Relaxed surfaces of Mg2PbO4 (Imma)

Miller indices refer to the conventional cell with roughly a = 6.3 Å, b = 6.2 Å, c = 8.8 Å. A slab's termination, or an adsorbate's site, needn't be the most stable one. Unless it was free, the lattice is the bulk crystal's, which may come from another functional.

A (110) slab (16 Mg, 32 O and 8 Pb atoms), relaxed in r2SCAN with the first 26 atoms held:
56
Lattice="8.6921 0 0 0 8.908 0 0 0 23.3209" pbc="T T F"
Pb 6.519 2.049 10.548
O 4.401 2.142 10.458
Mg 4.346 4.276 10.548
O 6.453 4.251 10.522
Pb 2.173 6.503 10.548
O 0.055 6.596 10.458
Mg 0 8.73 10.548
O 2.107 8.705 10.522
O 8.637 1.956 10.637
O 2.239 4.301 10.574
O 4.291 6.41 10.637
O 6.585 8.755 10.574
Mg 3.342 0.891 11.66
Mg 7.688 5.345 11.66
O 6.585 1.935 12.747
O 4.291 4.28 12.684
O 2.239 6.389 12.747
O 8.637 8.734 12.684
Mg 0 1.96 12.773
O 2.107 1.984 12.799
Pb 2.173 4.187 12.773
Mg 4.346 6.414 12.773
O 6.453 6.439 12.799
Pb 6.519 8.641 12.773
O 0.055 4.094 12.862
O 4.401 8.548 12.862
Mg 6.828 0.131 8.037
O 6.653 6.79 8.246
O 4.5 0.047 8.285
O 2.327 2.041 8.251
O 6.449 2.063 8.334
Pb 6.547 4.516 8.338
O 8.585 4.546 8.275
O 2.054 6.809 8.339
Pb 2.238 8.899 8.341
Mg 4.348 2.117 8.442
O 4.563 4.163 8.395
Mg 8.67 6.613 8.445
O 0.024 8.674 8.4
Mg 1.018 3.147 9.334
Mg 5.254 7.517 9.447
Mg 0.908 7.626 13.874
Mg 5.364 3.089 13.987
O 0.217 2.073 14.926
Mg 0.002 4.118 14.878
O 4.37 6.469 14.921
Mg 4.324 8.53 14.876
Pb 2.201 1.719 14.983
O 4.239 1.689 15.046
O 2.103 4.172 14.987
O 0.154 6.188 15.036
Pb 6.584 6.244 14.979
O 6.4 8.334 14.982
O 6.673 4.194 15.07
O 2.307 8.353 15.075
Mg 2.482 6.104 15.284

A (110) slab (16 Mg, 32 O and 8 Pb atoms), relaxed in r2SCAN with the first 29 atoms held:
56
Lattice="8.6921 0 0 0 8.908 0 0 0 23.3209" pbc="T T F"
Mg 6.828 0.131 6.787
O 4.5 0.047 7.035
O 2.327 2.041 7.001
O 8.585 4.546 7.025
O 6.653 6.79 6.996
O 6.449 2.063 7.084
O 4.563 4.163 7.145
Pb 6.547 4.516 7.088
O 2.054 6.809 7.089
O 0.024 8.674 7.15
Pb 2.238 8.899 7.091
Mg 4.348 2.117 7.192
Mg 8.67 6.613 7.195
Mg 1.018 3.147 8.084
Mg 5.254 7.517 8.197
O 4.401 2.142 9.208
O 0.055 6.596 9.208
Pb 6.519 2.049 9.298
O 2.239 4.301 9.324
Mg 4.346 4.276 9.298
O 6.453 4.251 9.272
Pb 2.173 6.503 9.298
Mg 0 8.73 9.298
O 2.107 8.705 9.272
O 6.585 8.755 9.324
O 8.637 1.956 9.387
O 4.291 6.41 9.387
Mg 3.342 0.891 10.41
Mg 7.688 5.345 10.41
O 4.313 4.28 11.433
O 8.601 8.822 11.371
O 2.117 1.937 11.548
Mg 0.005 1.989 11.489
O 6.564 1.953 11.541
O 0.069 4.072 11.514
Pb 2.2 4.115 11.518
Mg 4.401 6.395 11.486
O 6.486 6.45 11.54
O 4.396 8.524 11.524
O 2.244 6.381 11.608
Pb 6.506 8.67 11.573
Mg 0.866 7.667 12.561
Mg 5.36 3.087 12.755
O 0.196 2.088 13.642
Mg 8.676 4.134 13.561
O 4.379 6.477 13.632
Mg 4.287 8.528 13.571
Pb 2.172 1.708 13.745
O 2.078 4.165 13.708
O 0.109 6.21 13.712
Pb 6.572 6.25 13.727
O 6.367 8.353 13.74
O 4.212 1.679 13.776
O 6.67 4.197 13.809
O 2.275 8.369 13.779
Mg 2.47 6.117 13.871

A (110) slab with H added as an adsorbate (1 H, 16 Mg, 32 O and 8 Pb atoms, net moment 1 μB), relaxed in r2SCAN with the first 29 atoms held:
57
Lattice="8.6921 0 0 0 8.908 0 0 0 23.3209" pbc="T T F"
Mg 6.828 0.131 6.787
O 4.5 0.047 7.035
O 2.327 2.041 7.001
O 8.585 4.546 7.025
O 6.653 6.79 6.996
O 6.449 2.063 7.084
O 4.563 4.163 7.145
Pb 6.547 4.516 7.088
O 2.054 6.809 7.089
O 0.024 8.674 7.15
Pb 2.238 8.899 7.091
Mg 4.348 2.117 7.192
Mg 8.67 6.613 7.195
Mg 1.018 3.147 8.084
Mg 5.254 7.517 8.197
O 4.401 2.142 9.208
O 0.055 6.596 9.208
Pb 6.519 2.049 9.298
O 2.239 4.301 9.324
Mg 4.346 4.276 9.298
O 6.453 4.251 9.272
Pb 2.173 6.503 9.298
Mg 0 8.73 9.298
O 2.107 8.705 9.272
O 6.585 8.755 9.324
O 8.637 1.956 9.387
O 4.291 6.41 9.387
Mg 3.342 0.891 10.41
Mg 7.688 5.345 10.41
O 4.325 4.282 11.425
O 8.605 8.825 11.369
Mg 0.03 1.986 11.454
O 6.586 1.952 11.507
O 0.081 4.069 11.498
Pb 2.219 4.076 11.534
Mg 4.406 6.387 11.474
O 6.489 6.452 11.536
O 4.403 8.5 11.489
Pb 6.507 8.668 11.55
O 2.256 6.36 11.603
O 2.112 1.913 11.678
Mg 0.909 7.67 12.527
Mg 5.406 3.102 12.715
Mg 8.648 4.21 13.513
Mg 4.304 8.544 13.528
O 8.678 2.138 13.574
O 4.407 6.489 13.622
O 4.393 1.659 13.664
O 2.009 4.189 13.721
O 0.086 6.253 13.688
Pb 6.575 6.288 13.727
O 6.403 8.402 13.732
O 6.666 4.231 13.812
O 2.306 8.3 13.782
Mg 2.491 6.142 13.872
H 8.045 1.571 14.031
Pb 2.275 1.728 13.985

A (110) slab with H added as an adsorbate (1 H, 16 Mg, 32 O and 8 Pb atoms, net moment 1 μB), relaxed in r2SCAN with the first 29 atoms held:
57
Lattice="8.6921 0 0 0 8.908 0 0 0 23.3209" pbc="T T F"
Mg 6.828 0.131 6.787
O 4.5 0.047 7.035
O 2.327 2.041 7.001
O 8.585 4.546 7.025
O 6.653 6.79 6.996
O 6.449 2.063 7.084
O 4.563 4.163 7.145
Pb 6.547 4.516 7.088
O 2.054 6.809 7.089
O 0.024 8.674 7.15
Pb 2.238 8.899 7.091
Mg 4.348 2.117 7.192
Mg 8.67 6.613 7.195
Mg 1.018 3.147 8.084
Mg 5.254 7.517 8.197
O 4.401 2.142 9.208
O 0.055 6.596 9.208
Pb 6.519 2.049 9.298
O 2.239 4.301 9.324
Mg 4.346 4.276 9.298
O 6.453 4.251 9.272
Pb 2.173 6.503 9.298
Mg 0 8.73 9.298
O 2.107 8.705 9.272
O 6.585 8.755 9.324
O 8.637 1.956 9.387
O 4.291 6.41 9.387
Mg 3.342 0.891 10.41
Mg 7.688 5.345 10.41
O 4.31 4.281 11.434
O 8.623 8.818 11.352
O 2.105 1.932 11.54
O 6.578 1.925 11.519
Mg 8.686 1.977 11.487
O 0.082 4.108 11.54
Pb 2.207 4.091 11.492
Mg 4.427 6.398 11.487
O 4.393 8.519 11.5
O 2.247 6.37 11.593
Pb 6.529 8.615 11.6
O 6.516 6.423 11.662
Mg 1.047 7.76 12.456
Mg 5.382 3.052 12.717
Mg 4.269 8.598 13.535
O 0.175 2.069 13.633
Mg 8.637 4.066 13.555
O 4.272 6.53 13.596
O 2.044 4.127 13.702
O 6.313 8.451 13.743
O 4.213 1.738 13.757
Pb 2.17 1.765 13.757
O 6.688 4.125 13.76
Mg 2.476 6.037 13.843
O 2.278 8.49 13.791
O 0.46 6.349 13.878
Pb 6.345 6.232 13.991
H 0.241 6.913 14.63

A (110) slab (16 Mg, 32 O and 8 Pb atoms), relaxed in HSE06+D4 with the first 29 atoms held:
56
Lattice="8.6921 0 0 0 8.908 0 0 0 23.3209" pbc="T T F"
Mg 6.828 0.131 6.787
O 4.5 0.047 7.035
O 2.327 2.041 7.001
O 8.585 4.546 7.025
O 6.653 6.79 6.996
O 6.449 2.063 7.084
O 4.563 4.163 7.145
Pb 6.547 4.516 7.088
O 2.054 6.809 7.089
O 0.024 8.674 7.15
Pb 2.238 8.899 7.091
Mg 4.348 2.117 7.192
Mg 8.67 6.613 7.195
Mg 1.018 3.147 8.084
Mg 5.254 7.517 8.197
O 4.401 2.142 9.208
O 0.055 6.596 9.208
Pb 6.519 2.049 9.298
O 2.239 4.301 9.324
Mg 4.346 4.276 9.298
O 6.453 4.251 9.272
Pb 2.173 6.503 9.298
Mg 0 8.73 9.298
O 2.107 8.705 9.272
O 6.585 8.755 9.324
O 8.637 1.956 9.387
O 4.291 6.41 9.387
Mg 3.342 0.891 10.41
Mg 7.688 5.345 10.41
O 4.295 4.278 11.413
O 8.583 8.825 11.361
O 2.115 1.947 11.517
O 6.556 1.94 11.51
Mg 0 1.99 11.465
O 0.081 4.069 11.481
Pb 2.196 4.11 11.485
Mg 4.402 6.395 11.453
O 6.48 6.463 11.497
O 4.413 8.528 11.49
Pb 6.505 8.669 11.538
O 2.237 6.374 11.564
Mg 0.861 7.661 12.521
Mg 5.358 3.09 12.711
Mg 8.681 4.141 13.514
Mg 4.29 8.522 13.522
O 0.223 2.097 13.615
O 2.078 4.182 13.643
O 0.073 6.217 13.65
O 4.39 6.478 13.58
Pb 2.173 1.692 13.683
O 4.19 1.679 13.728
O 6.666 4.214 13.746
Pb 6.57 6.249 13.654
O 6.362 8.331 13.682
O 2.274 8.377 13.715
Mg 2.495 6.115 13.791
